Relaxed surfaces of Zr6Si2O15 (Cm)

Miller indices refer to the conventional cell with roughly a = 7.0 Å, b = 7.0 Å, c = 10.5 Å, beta = 90.1°. A slab's termination, or an adsorbate's site, needn't be the most stable one. Unless it was free, the lattice is the bulk crystal's, which may come from another functional.

A (001) slab (15 O, 2 Si and 6 Zr atoms), relaxed in r2SCAN with the first 8 atoms held:
23
Lattice="4.9653 0 0 -0.0247 4.9652 0 0 0 24.639" pbc="T T F"
Si 2.431 2.443 11.033
Zr 4.897 4.921 11.05
O 1.439 1.446 11.913
O 3.43 3.447 11.894
O 3.995 0.915 12.72
O 0.895 3.999 12.72
Zr 4.944 2.425 13.659
Zr 2.4 4.956 13.659
O 3.565 1.309 7.48
O 1.291 3.572 7.48
Zr 4.912 2.44 8.441
Zr 2.415 4.924 8.441
O 0.906 0.911 9.322
O 3.948 3.967 9.316
O 3.436 1.432 10.189
O 1.415 3.443 10.189
O 1.775 1.783 14.452
O 3.664 3.682 14.572
O 4.274 1.373 15.569
O 1.352 4.281 15.569
Zr 2.62 2.633 16.124
Si 0.257 0.258 16.579
O 1.42 1.427 17.077
